Relaxed point defects in MgAl6Si4C9 (P21/c)

Each is one defect in a periodic cell, named by the atoms that it adds and removes. Nearby atoms may have rearranged, and its site needn't be the most stable one. Unless it was free, the lattice is the bulk crystal's, which may come from another functional.

C in place of one Mg atom (Al48C73Mg7Si32, charge +2), loosely relaxed in r2SCAN:
160
Lattice="0.423 6.4865 -5.552 0.423 -6.4865 -5.552 -24.3228 0 0.0163" pbc="T T T"
C -16.743 -0.985 -10.086
Si -14.832 -0.931 -9.976
C -11.354 -0.806 -9.713
Al -8.044 -0.682 -9.373
C -5.848 -0.698 -9.18
Si -3.925 -0.805 -9.084
C -0.377 -0.447 -8.968
Si -21.553 2.327 -8.856
Al -10.42 -2.462 -8.689
Al -21.415 -0.924 -8.72
Al -10.57 0.858 -8.707
C -1.1 2.677 -8.744
C -8.446 -2.481 -8.582
C -23.598 0.215 -8.572
C -19.665 2.198 -8.649
C -19.379 -0.804 -8.472
C -8.671 0.937 -8.478
Al -6.299 -2.419 -8.355
Si -17.439 -0.898 -8.386
Si -5.584 0.929 -8.287
Al -16.784 2.453 -8.274
C -14.394 -0.929 -8.168
C -3.639 0.814 -8.187
C -14.587 2.49 -8.061
C -3.425 -2.249 -8.007
C -22.5 0.749 -7.958
Al -1.569 0.932 -7.955
Al -12.628 2.472 -7.952
Al -12.49 -0.853 -7.939
C -22.088 -2.564 -7.849
Si -1.639 -2.606 -7.757
Al -19.712 3.89 -7.662
Al -19.435 -2.577 -7.631
Si -19.107 0.818 -7.567
C -17.187 0.708 -7.464
C -17.008 -2.361 -7.315
Al -15.01 0.702 -7.279
C -16.954 4.133 -7.302
Si -15.057 -2.373 -7.199
Si -15.04 4.117 -7.192
Mg -23.794 -4.137 -6.861
C -11.575 -2.433 -6.942
C -11.691 0.813 -6.929
Mg 0.441 2.575 -6.908
C -11.565 4.056 -6.939
Mg -23.735 -1.031 -6.693
Si -8.218 0.937 -6.683
Al -8.241 -2.472 -6.575
C -6.298 0.979 -6.581
Al -8.239 4.024 -6.602
C -6.092 -2.455 -6.407
C -6.081 4.06 -6.4
Si -4.183 -2.31 -6.287
Si -4.153 4.216 -6.291
Al -3.509 -5.677 -6.241
Al -3.556 0.794 -6.219
C -1.318 -5.665 -6.138
C -1.022 -2.342 -6.065
C -0.963 4.207 -6.081
C -1.28 0.783 -5.999
Si -21.719 -5.638 -5.913
C -19.785 -5.589 -5.861
Al -10.783 -4.078 -5.929
Al -21.593 -2.562 -5.9
Al -10.638 -0.762 -5.918
C -19.888 0.891 -5.883
Al -10.768 2.406 -5.931
Al -21.64 3.907 -5.885
Al -10.637 5.726 -5.919
C -8.679 -0.682 -5.814
Si -21.757 0.823 -5.772
C -8.677 5.807 -5.809
C -8.884 -4.1 -5.698
C -19.557 -2.552 -5.675
C -8.857 2.388 -5.699
C -19.565 3.914 -5.705
Si -17.641 -2.419 -5.567
Al -6.437 -0.701 -5.592
Si -5.825 2.425 -5.556
Si -17.662 4.065 -5.599
Al -6.486 5.791 -5.581
Al -17.08 -5.785 -5.512
Si -5.805 -4.08 -5.497
Al -16.98 0.711 -5.511
C -3.89 -3.931 -5.404
C -14.616 -2.379 -5.396
C -3.894 2.572 -5.425
C -14.591 4.109 -5.393
C -14.789 -5.798 -5.284
C -14.801 0.691 -5.286
Al -12.837 -5.718 -5.178
Al -1.75 -4.003 -5.158
Al -12.709 -2.399 -5.162
C -3.681 -0.886 -5.236
Al -12.838 0.771 -5.177
Al -1.848 2.592 -5.181
Al -12.693 4.089 -5.161
C -3.556 5.61 -5.19
Si -1.649 5.743 -5.248
C -22.437 -4.125 -5.056
C -22.242 -0.802 -5.059
Si -1.781 -0.841 -5.135
C -22.093 5.662 -5.118
C -22.511 2.317 -4.981
Al -19.823 -0.793 -4.859
Al -19.932 5.685 -4.912
Si -19.306 -4.187 -4.781
Si -19.308 2.311 -4.793
C -17.38 -4.034 -4.674
C -17.389 2.441 -4.696
Al -15.241 -4.023 -4.504
C -17.191 -0.965 -4.525
Al -15.232 2.484 -4.504
Si -15.258 -0.935 -4.412
C -11.907 -4.045 -4.153
C -11.784 -0.803 -4.167
C -11.897 2.441 -4.152
Mg -23.985 -2.506 -4.093
Mg 0.244 0.816 -4.113
Mg -23.926 3.986 -4.148
Si -8.427 -4.106 -3.899
Si -8.418 2.384 -3.903
C -6.511 -4.132 -3.79
Al -8.448 -0.703 -3.825
C -6.445 2.377 -3.785
C -6.325 -0.698 -3.635
Si -4.406 -0.808 -3.541
Al -4.196 2.587 -3.495
Al -3.757 -3.875 -3.437
C -1.216 -0.793 -3.344
Al -10.982 0.859 -3.16
C -1.332 2.604 -3.247
Al -10.847 -2.463 -3.145
Al -21.885 -0.798 -3.067
C -20.035 2.244 -3.087
Si -21.939 2.311 -3.109
C -8.887 -2.485 -3.033
C -19.804 -0.81 -2.899
C -9.074 0.938 -2.934
Al -6.641 -2.448 -2.81
Si -17.872 -0.925 -2.801
C -4.132 0.82 -2.656
Si -6.059 0.892 -2.709
Al -17.213 2.435 -2.743
C -14.805 -0.925 -2.617
Al -2.068 0.84 -2.538
C -15.021 2.491 -2.509
C -3.892 -2.189 -2.441
Si -1.987 -2.211 -2.365
Al -12.907 -0.845 -2.387
Al -13.055 2.467 -2.401
C -22.438 -2.626 -2.309
C -22.682 0.823 -2.193
Si -19.518 0.826 -2.01
C -17.592 0.699 -1.919
Al -15.455 0.696 -1.713
C -12.107 0.812 -1.381
Mg -24.168 -0.708 -1.324
Si -8.649 0.951 -1.125
C -6.738 0.98 -1.008

C in place of one Mg atom (Al48C73Mg7Si32, charge -2, atomic moments summing to 1 μB), relaxed in r2SCAN:
160
Lattice="0.423 6.4865 -5.552 0.423 -6.4865 -5.552 -24.3228 0 0.0163" pbc="T T T"
Al -19.551 -0.708 -10.396
C -16.727 -0.909 -10.056
Si -14.828 -0.881 -9.952
C -11.387 -0.806 -9.728
Al -7.991 -0.777 -9.398
C -5.913 -0.773 -9.216
Si -3.94 -0.861 -9.111
Al -3.225 2.429 -8.987
C -0.914 -1.035 -8.938
Si -21.408 2.438 -8.762
C -1.13 2.582 -8.839
Al -10.434 -2.472 -8.703
Al -21.537 -0.685 -8.667
Al -10.569 0.837 -8.725
C -8.505 -2.545 -8.621
C -19.497 2.363 -8.595
C -8.685 0.865 -8.516
Al -6.045 -2.53 -8.384
Si -17.445 -0.855 -8.354
C -19.347 -0.712 -8.435
Si -5.622 0.857 -8.311
Al -16.931 2.53 -8.276
C -3.767 0.733 -8.236
C -3.55 -2.361 -8.064
C -14.385 -0.867 -8.148
Al -0.974 0.74 -8.086
Si -1.617 -2.415 -7.979
C -14.577 2.542 -8.042
Al -12.629 2.471 -7.955
Al -12.491 -0.838 -7.938
C -23.324 0.738 -7.895
C -21.989 -2.454 -7.807
C -21.951 1.001 -7.681
Al -19.76 -2.448 -7.628
Al -19.703 4.028 -7.594
Si -19.085 0.896 -7.529
C -17.155 0.767 -7.446
C -16.939 -2.276 -7.281
Al -15.053 0.768 -7.261
C -16.954 4.208 -7.277
Si -15.037 -2.313 -7.172
Si -15.047 4.154 -7.182
Mg 0.411 -4.128 -6.875
C -11.599 -2.437 -6.949
C -11.698 0.808 -6.936
Mg 0.505 2.639 -6.873
C -11.592 4.051 -6.949
Mg 0.519 -1.06 -6.829
Si -8.239 0.881 -6.708
Al -8.21 -2.53 -6.648
C -6.358 0.911 -6.61
Al -8.217 3.97 -6.629
C -6.115 -2.536 -6.423
Al -3.392 0.7 -6.35
C -6.115 3.952 -6.441
Si -4.186 4.094 -6.355
Si -4.182 -2.415 -6.325
C -1.046 -2.434 -6.15
C -1.012 4.123 -6.154
C -1.357 -5.807 -6.114
Al -10.779 -4.088 -5.951
C -1.313 0.686 -6.034
Si -21.742 -5.542 -5.872
Al -10.636 -0.784 -5.927
Al -10.779 2.398 -5.942
Al -10.636 5.707 -5.922
C -19.794 -5.504 -5.817
Al -21.648 -2.464 -5.819
C -8.699 -0.748 -5.845
Si -21.638 0.955 -5.822
C -19.729 0.973 -5.785
Al -21.652 4.003 -5.826
C -8.7 5.746 -5.842
C -8.893 -4.152 -5.744
C -19.558 -2.455 -5.66
C -8.892 2.34 -5.733
Si -17.651 -2.33 -5.58
Al -6.408 -0.765 -5.631
Si -5.812 2.316 -5.558
C -19.558 4.012 -5.638
Si -17.652 4.153 -5.563
Al -6.353 5.716 -5.612
Al -17.056 -5.719 -5.489
Si -5.815 -4.161 -5.514
Al -17.086 0.773 -5.485
C -3.898 2.457 -5.488
C -3.909 -4.032 -5.43
C -14.601 -2.331 -5.368
C -14.601 4.152 -5.376
C -14.796 -5.745 -5.267
C -3.686 -0.971 -5.296
C -14.799 0.739 -5.268
Al -1.817 2.487 -5.274
C -3.715 5.52 -5.291
Al -12.844 -5.707 -5.181
Al -1.79 -4.067 -5.243
Al -12.705 -2.397 -5.162
Si -1.771 -0.945 -5.181
Al -12.845 0.776 -5.183
Al -12.705 4.091 -5.169
Si -1.772 5.579 -5.165
C -22.117 5.765 -5.071
C -22.405 -4.044 -4.959
C -22.165 -0.672 -5.039
C -22.481 2.395 -4.938
Si -19.279 -4.083 -4.774
Al -19.916 -0.716 -4.814
C -17.356 -3.955 -4.686
Si -19.276 2.407 -4.723
C -17.358 2.534 -4.653
Al -15.258 -3.961 -4.47
C -17.167 -0.909 -4.498
Al -15.246 2.521 -4.483
Si -15.26 -0.877 -4.399
C -11.913 -4.053 -4.164
C -11.802 -0.807 -4.173
Mg 0.22 0.798 -4.193
C -11.921 2.432 -4.163
Mg 0.271 -2.612 -4.099
Mg 0.293 4.09 -4.138
Si -8.45 -4.163 -3.935
Al -8.434 -0.768 -3.855
Si -8.43 2.342 -3.927
C -6.569 -4.211 -3.833
C -6.522 2.281 -3.836
C -6.331 -0.773 -3.67
Si -4.404 -0.903 -3.596
Al -3.797 2.46 -3.525
C -1.211 -0.9 -3.375
C -1.519 2.462 -3.289
Al -10.983 0.842 -3.173
Al -10.852 -2.473 -3.147
C -8.918 -2.542 -3.065
Si -21.972 2.382 -3.109
Al -21.936 -0.706 -3.038
C -9.09 0.872 -2.964
C -20.038 2.336 -3.039
C -19.797 -0.707 -2.857
Al -6.587 -2.538 -2.849
Si -17.875 -0.846 -2.787
Si -6.041 0.848 -2.765
C -4.138 0.716 -2.699
Al -17.228 2.527 -2.698
C -14.814 -0.874 -2.596
C -3.921 -2.314 -2.51
Al -2.058 0.695 -2.529
C -15.009 2.542 -2.488
Si -2 -2.327 -2.413
Al -12.915 -0.84 -2.388
Al -13.056 2.47 -2.405
C -22.389 -2.505 -2.263
C -22.716 0.922 -2.15
Si -19.522 0.92 -1.969
C -17.589 0.776 -1.894
Al -15.457 0.754 -1.7
C -12.126 0.811 -1.389
Mg 0.067 -0.685 -1.265
Si -8.648 0.873 -1.152
C -6.747 0.91 -1.055
Al -3.949 0.712 -0.729

C in place of one Mg atom (Al48C73Mg7Si32, charge -4), loosely relaxed in r2SCAN:
160
Lattice="0.423 6.4865 -5.552 0.423 -6.4865 -5.552 -24.3228 0 0.0163" pbc="T T T"
Al -19.635 -0.699 -10.313
C -16.712 -0.896 -10.039
Si -14.822 -0.89 -9.935
C -11.366 -0.808 -9.732
Al -7.983 -0.79 -9.4
C -5.907 -0.782 -9.227
Si -3.938 -0.855 -9.126
C -0.84 -1.02 -8.953
Al -3.18 2.398 -8.984
Si -21.392 2.569 -8.812
C -1.089 2.56 -8.839
Al -10.433 -2.48 -8.713
Al -22.034 -0.612 -8.702
Al -10.55 0.828 -8.731
C -8.498 -2.549 -8.628
C -19.453 2.419 -8.604
C -8.663 0.858 -8.523
Al -5.991 -2.537 -8.39
C -19.274 -0.708 -8.426
Si -17.425 -0.756 -8.303
C -3.791 0.73 -8.253
Si -5.627 0.852 -8.321
Al -17.269 2.467 -8.257
C -3.539 -2.359 -8.081
C -14.348 -0.871 -8.139
Al -0.707 0.747 -8.071
Si -1.596 -2.391 -7.993
C -14.461 2.556 -8.02
Al -12.478 -0.833 -7.929
Al -12.57 2.475 -7.95
C -22.048 -2.453 -7.826
C -21.62 1.087 -7.83
Al -19.792 -2.386 -7.671
Si -19.783 0.833 -7.597
Al -19.581 4.058 -7.556
C -23.086 0.692 -7.426
C -16.978 0.774 -7.438
C -16.926 -2.257 -7.279
C -16.999 4.189 -7.288
Si -15.034 -2.303 -7.163
Al -15.036 0.805 -7.212
Si -15.06 4.112 -7.201
Mg 0.448 -4.102 -6.883
C -11.574 -2.439 -6.946
C -11.62 0.799 -6.932
Mg -23.768 2.694 -6.894
C -11.544 4.062 -6.94
Al -8.193 -2.537 -6.663
Mg -23.791 -1.106 -6.691
Si -8.228 0.875 -6.712
C -6.351 0.903 -6.616
Al -8.21 3.963 -6.63
C -6.094 -2.547 -6.432
Al -3.371 0.679 -6.388
C -6.097 3.945 -6.448
Si -4.169 4.082 -6.368
Si -4.162 -2.425 -6.33
C -1.066 -2.446 -6.157
C -1.017 4.108 -6.165
C -1.321 0.655 -6.059
Al -10.776 -4.086 -5.955
Si -21.77 -5.532 -5.873
Al -10.615 -0.802 -5.934
Si -21.962 0.888 -5.913
Al -10.753 2.408 -5.934
Al -10.634 5.7 -5.926
C -19.844 -5.513 -5.805
C -8.88 -4.156 -5.755
Al -21.638 -2.473 -5.847
C -8.67 -0.758 -5.849
Al -21.653 4.004 -5.827
C -8.681 5.742 -5.846
C -19.579 -2.44 -5.676
C -19.67 0.938 -5.746
C -8.865 2.336 -5.733
Si -17.644 -2.308 -5.585
Al -6.396 -0.774 -5.637
Al -17.527 0.763 -5.607
Si -5.796 2.306 -5.567
C -19.597 4.031 -5.611
Al -6.365 5.706 -5.621
Al -17.011 -5.709 -5.464
Si -5.797 -4.168 -5.516
C -3.887 2.44 -5.502
Si -17.653 4.17 -5.528
C -3.891 -4.042 -5.434
C -14.603 -2.328 -5.351
C -14.614 4.139 -5.378
C -14.794 -5.732 -5.254
C -3.693 -0.977 -5.306
Al -1.81 2.454 -5.314
C -3.696 5.506 -5.296
Al -12.849 -5.699 -5.174
Al -1.76 -4.084 -5.242
Al -12.711 -2.398 -5.153
Si -1.782 -0.952 -5.19
C -14.655 0.741 -5.236
Al -12.771 0.773 -5.177
Al -12.719 4.081 -5.172
Si -1.752 5.574 -5.171
C -22.197 5.774 -5.084
C -22.437 -4.015 -4.986
C -22.172 -0.73 -4.975
C -22.514 2.404 -4.929
Si -19.28 -4.074 -4.811
Al -20.012 -0.705 -4.805
C -17.371 -3.941 -4.679
Si -19.325 2.414 -4.713
C -17.386 2.535 -4.654
C -17.164 -0.867 -4.515
Al -15.28 2.461 -4.522
Al -15.279 -3.94 -4.398
Si -15.26 -0.817 -4.426
C -11.863 -4.053 -4.167
C -11.747 -0.826 -4.16
Mg 0.212 0.777 -4.161
C -11.868 2.441 -4.155
Mg 0.23 3.939 -4.168
Mg 0.299 -2.567 -4.097
Si -8.441 -4.173 -3.948
Al -8.424 -0.767 -3.863
Si -8.414 2.342 -3.926
C -6.565 -4.217 -3.845
C -6.504 2.277 -3.841
C -6.318 -0.781 -3.672
Si -4.395 -0.918 -3.6
Al -3.751 2.453 -3.537
C -1.226 -0.905 -3.387
C -1.535 2.463 -3.31
Al -10.83 -2.458 -3.155
C -8.885 -2.548 -3.068
Al -10.973 0.837 -3.15
Si -21.971 2.39 -3.116
Al -21.913 -0.698 -2.993
C -9.07 0.869 -2.965
C -20.063 2.349 -3.017
Al -6.613 -2.546 -2.857
Si -17.86 -0.825 -2.799
C -19.807 -0.687 -2.846
Si -6.025 0.842 -2.772
C -4.126 0.708 -2.706
Al -17.227 2.552 -2.701
C -14.838 -0.875 -2.591
C -3.9 -2.332 -2.524
Al -2.052 0.688 -2.53
C -15.013 2.542 -2.495
Si -1.986 -2.342 -2.42
Al -12.934 -0.85 -2.393
Al -13.07 2.472 -2.426
C -22.464 -2.461 -2.257
C -22.739 0.934 -2.158
C -17.601 0.793 -1.878
Si -19.525 0.93 -1.947
Al -15.461 0.762 -1.695
C -12.113 0.807 -1.389
Mg 0.094 -0.7 -1.274
Si -8.633 0.871 -1.155
C -6.727 0.902 -1.059
Al -3.934 0.702 -0.732
C -1.771 0.671 -0.574

C in place of one Mg atom (Al48C73Mg7Si32, charge +1, atomic moments summing to 0.5 μB), loosely relaxed in r2SCAN:
160
Lattice="0.423 6.4865 -5.552 0.423 -6.4865 -5.552 -24.3228 0 0.0163" pbc="T T T"
C -16.751 -0.994 -10.089
Si -14.839 -0.936 -9.981
C -11.352 -0.805 -9.717
Al -8.029 -0.676 -9.369
C -5.848 -0.684 -9.174
Si -3.923 -0.795 -9.077
C -0.477 -0.615 -8.866
Si -21.578 2.281 -8.851
Al -10.413 -2.46 -8.691
Al -21.446 -0.885 -8.74
Al -10.564 0.861 -8.71
C -19.673 2.188 -8.661
C -1.103 2.664 -8.739
C -8.442 -2.474 -8.581
C -23.653 0.145 -8.558
C -19.39 -0.811 -8.483
C -8.664 0.944 -8.475
Al -6.273 -2.417 -8.356
Si -17.457 -0.925 -8.384
Si -5.577 0.942 -8.278
Al -16.796 2.445 -8.286
C -14.387 -0.931 -8.176
C -3.64 0.827 -8.178
C -14.591 2.486 -8.068
C -3.384 -2.207 -7.999
Al -1.566 0.915 -7.95
Al -12.631 2.471 -7.958
C -22.008 -2.572 -7.856
Al -12.486 -0.851 -7.942
C -22.542 0.725 -7.921
Si -1.518 -2.397 -7.822
Al -19.639 -2.575 -7.653
Al -19.724 3.878 -7.674
Si -19.114 0.809 -7.577
C -17.193 0.697 -7.473
C -16.977 -2.359 -7.313
Al -15.02 0.696 -7.287
C -16.959 4.126 -7.312
Si -15.053 -2.378 -7.203
Si -15.045 4.113 -7.197
Mg 0.492 -4.134 -6.862
C -11.568 -2.431 -6.945
C -11.688 0.815 -6.932
Mg 0.441 2.567 -6.919
C -11.566 4.057 -6.942
Si -8.208 0.945 -6.677
Al -8.225 -2.462 -6.577
Mg -23.738 -0.987 -6.643
C -6.291 0.993 -6.571
Al -8.225 4.029 -6.599
C -6.075 -2.444 -6.406
C -6.076 4.066 -6.392
Si -4.152 -2.304 -6.296
Si -4.147 4.222 -6.283
Al -3.487 -5.674 -6.232
Al -3.532 0.802 -6.208
C -1.306 -5.666 -6.117
C -0.964 4.21 -6.085
C -0.999 -2.334 -6.042
C -1.279 0.789 -5.988
Si -21.73 -5.643 -5.921
C -19.794 -5.596 -5.871
Al -10.776 -4.077 -5.932
Al -21.625 -2.581 -5.879
Al -10.631 -0.759 -5.919
C -19.901 0.885 -5.9
Al -10.767 2.41 -5.934
Al -21.646 3.892 -5.89
Al -10.63 5.727 -5.918
C -8.672 -0.676 -5.812
Si -21.793 0.817 -5.84
C -8.67 5.814 -5.807
C -8.876 -4.091 -5.698
C -19.573 -2.552 -5.686
C -8.859 2.396 -5.699
C -19.572 3.905 -5.714
Si -17.664 -2.416 -5.592
Al -6.407 -0.692 -5.586
Si -17.669 4.057 -5.607
Al -6.466 5.803 -5.577
Al -17.097 -5.793 -5.52
Si -5.789 -4.068 -5.495
Al -16.996 0.696 -5.517
Si -5.806 2.434 -5.53
C -3.878 -3.924 -5.401
C -14.604 -2.386 -5.4
C -3.882 2.579 -5.416
C -14.596 4.101 -5.396
C -14.792 -5.803 -5.29
C -14.8 0.685 -5.293
Al -12.838 -5.718 -5.182
Al -1.742 -3.984 -5.163
Al -12.702 -2.399 -5.165
C -3.672 -0.881 -5.228
Al -12.838 0.77 -5.182
Al -1.825 2.599 -5.184
Al -12.696 4.087 -5.164
C -3.563 5.617 -5.188
Si -1.642 5.743 -5.207
C -22.455 -4.143 -5.055
Si -1.767 -0.842 -5.12
C -22.103 5.654 -5.133
C -22.214 -0.811 -5.041
C -22.518 2.308 -4.98
Al -19.929 -0.797 -4.868
Al -19.941 5.676 -4.92
Si -19.315 -4.187 -4.792
Si -19.318 2.295 -4.808
C -17.389 -4.037 -4.688
C -17.395 2.431 -4.704
Al -15.25 -4.025 -4.515
C -17.178 -0.98 -4.533
Al -15.244 2.474 -4.504
Si -15.257 -0.944 -4.418
C -11.901 -4.044 -4.155
C -11.782 -0.8 -4.169
C -11.894 2.441 -4.155
Mg -23.919 3.969 -4.164
Mg -23.997 -2.523 -4.084
Mg 0.232 0.829 -4.101
Si -8.419 -4.095 -3.896
Si -8.411 2.389 -3.901
C -6.505 -4.12 -3.788
Al -8.432 -0.694 -3.822
C -6.457 2.384 -3.784
C -6.313 -0.681 -3.627
Si -4.392 -0.797 -3.533
Al -4.025 2.609 -3.466
Al -3.738 -3.872 -3.433
C -1.214 -0.791 -3.328
Al -10.979 0.86 -3.162
C -1.356 2.626 -3.244
Al -10.841 -2.458 -3.143
Al -21.909 -0.817 -3.052
C -20.035 2.227 -3.101
Si -21.943 2.278 -3.136
C -8.882 -2.475 -3.031
C -19.812 -0.821 -2.906
C -9.074 0.944 -2.931
Al -6.613 -2.436 -2.803
Si -17.881 -0.935 -2.821
Si -6.036 0.923 -2.71
Al -17.252 2.441 -2.744
C -14.805 -0.928 -2.62
C -4.117 0.832 -2.648
Al -2.048 0.853 -2.516
C -15.016 2.485 -2.514
C -3.891 -2.186 -2.437
Si -1.982 -2.215 -2.354
Al -12.907 -0.844 -2.389
Al -13.054 2.466 -2.405
C -22.447 -2.65 -2.307
C -22.697 0.817 -2.194
Si -19.524 0.815 -2.019
C -17.598 0.69 -1.929
Al -15.466 0.696 -1.722
C -12.103 0.812 -1.381
Mg -24.193 -0.702 -1.303
Si -8.639 0.958 -1.124
C -6.729 0.993 -1.007

C in place of one Mg atom (Al48C73Mg7Si32, charge -1, atomic moments summing to 0.5 μB), loosely relaxed in r2SCAN:
160
Lattice="0.423 6.4865 -5.552 0.423 -6.4865 -5.552 -24.3228 0 0.0163" pbc="T T T"
Al -19.522 -0.741 -10.432
C -16.737 -0.94 -10.073
Si -14.83 -0.904 -9.966
C -11.379 -0.808 -9.727
Al -8.004 -0.736 -9.388
C -5.906 -0.741 -9.199
Si -3.949 -0.837 -9.092
Al -3.24 2.474 -8.974
C -0.837 -0.973 -8.908
Si -21.44 2.416 -8.81
C -1.125 2.618 -8.809
Al -10.423 -2.469 -8.7
Al -21.465 -0.787 -8.699
Al -10.57 0.845 -8.723
C -8.482 -2.52 -8.605
C -19.548 2.307 -8.624
C -19.363 -0.744 -8.453
C -8.685 0.895 -8.502
Al -6.169 -2.493 -8.379
Si -17.445 -0.881 -8.368
Si -5.61 0.89 -8.296
Al -16.842 2.497 -8.285
C -14.385 -0.893 -8.164
C -3.741 0.763 -8.216
C -14.588 2.52 -8.058
C -3.496 -2.307 -8.038
Al -1.09 0.777 -8.025
Al -12.632 2.469 -7.961
Si -1.586 -2.38 -7.945
Al -12.488 -0.846 -7.944
C -21.984 -2.502 -7.827
C -23.414 0.72 -7.809
C -22.068 0.93 -7.759
Al -19.707 -2.504 -7.638
Al -19.689 3.98 -7.624
C -17.16 0.741 -7.463
Si -19.077 0.874 -7.549
C -16.952 -2.308 -7.3
Al -15.032 0.737 -7.273
C -16.956 4.176 -7.296
Si -15.041 -2.338 -7.189
Si -15.044 4.141 -7.19
C -11.594 -2.438 -6.952
C -11.592 4.051 -6.951
Mg 0.412 -4.149 -6.858
C -11.705 0.81 -6.94
Mg 0.469 2.701 -6.888
Mg -23.77 -1.107 -6.773
Si -8.233 0.904 -6.696
Al -8.22 -2.501 -6.616
C -6.347 0.945 -6.595
Al -8.221 3.99 -6.621
C -6.109 -2.504 -6.417
C -6.11 3.992 -6.423
Si -4.179 -2.381 -6.32
Al -3.423 0.738 -6.312
Si -4.183 4.137 -6.327
C -1.341 -5.764 -6.102
C -1.036 -2.403 -6.117
C -1.009 4.162 -6.13
C -1.329 0.73 -5.997
Si -21.732 -5.577 -5.897
Al -10.779 -4.086 -5.948
Al -10.64 -0.776 -5.926
Al -10.78 2.401 -5.945
Al -10.634 5.712 -5.923
C -19.788 -5.534 -5.842
Al -21.625 -2.514 -5.842
C -8.702 -0.719 -5.834
Si -21.679 0.895 -5.826
C -19.781 0.944 -5.83
Al -21.642 3.968 -5.847
C -8.694 5.77 -5.83
C -8.892 -4.13 -5.727
C -19.554 -2.494 -5.672
C -8.891 2.361 -5.723
C -19.557 3.974 -5.667
Si -17.646 -2.364 -5.59
Al -6.39 -0.733 -5.616
Si -17.651 4.116 -5.582
Al -6.398 5.748 -5.598
Al -17.058 -5.747 -5.507
Si -5.811 -4.127 -5.504
Al -17.038 0.744 -5.502
Si -5.813 2.357 -5.541
C -3.899 2.498 -5.462
C -3.902 -3.997 -5.415
C -14.602 -2.351 -5.385
C -14.6 4.132 -5.387
C -14.795 -5.77 -5.28
C -3.691 -0.94 -5.275
C -14.802 0.717 -5.281
C -3.679 5.551 -5.254
Al -12.84 -5.715 -5.185
Al -1.791 -4.036 -5.219
Al -12.703 -2.4 -5.167
Si -1.777 -0.912 -5.16
Al -12.843 0.771 -5.185
Al -1.829 2.53 -5.245
Al -12.701 4.089 -5.169
C -22.171 -0.728 -5.056
Si -1.742 5.631 -5.15
C -22.104 5.732 -5.091
C -22.421 -4.081 -4.998
C -22.487 2.361 -4.965
Si -19.275 -4.123 -4.783
Al -19.905 -0.748 -4.837
Si -19.285 2.366 -4.757
C -17.358 -3.987 -4.693
C -17.367 2.495 -4.677
Al -15.245 -3.986 -4.496
C -17.17 -0.935 -4.517
Al -15.24 2.503 -4.494
Si -15.256 -0.904 -4.409
C -11.917 -4.053 -4.165
C -11.804 -0.806 -4.175
Mg 0.197 0.818 -4.171
C -11.917 2.433 -4.164
Mg 0.274 -2.58 -4.11
Mg 0.301 4.072 -4.135
Si -8.443 -4.135 -3.919
Si -8.431 2.354 -3.921
C -6.558 -4.179 -3.818
Al -8.434 -0.743 -3.846
C -6.518 2.313 -3.821
C -6.33 -0.739 -3.655
Si -4.406 -0.866 -3.573
Al -3.827 2.511 -3.498
C -1.217 -0.865 -3.357
C -1.489 2.507 -3.269
Al -10.985 0.845 -3.172
Al -10.852 -2.468 -3.147
C -8.915 -2.516 -3.055
Al -21.93 -0.746 -3.055
Si -21.962 2.339 -3.128
C -20.034 2.293 -3.068
C -9.091 0.895 -2.952
C -19.797 -0.745 -2.879
Al -6.581 -2.504 -2.832
Si -17.871 -0.877 -2.804
C -4.135 0.755 -2.679
Si -6.041 0.88 -2.748
Al -17.23 2.494 -2.721
C -14.811 -0.896 -2.609
C -3.921 -2.276 -2.485
Al -2.065 0.74 -2.516
C -15.011 2.52 -2.502
Si -2.006 -2.285 -2.392
Al -12.911 -0.843 -2.392
Al -13.053 2.467 -2.409
C -22.403 -2.551 -2.28
C -22.713 0.882 -2.171
Si -19.516 0.882 -1.992
C -17.587 0.744 -1.913
Al -15.453 0.732 -1.713
C -12.124 0.809 -1.389
Mg 0.063 -0.672 -1.274
Si -8.648 0.903 -1.142
C -6.744 0.941 -1.038
Al -3.951 0.742 -0.707
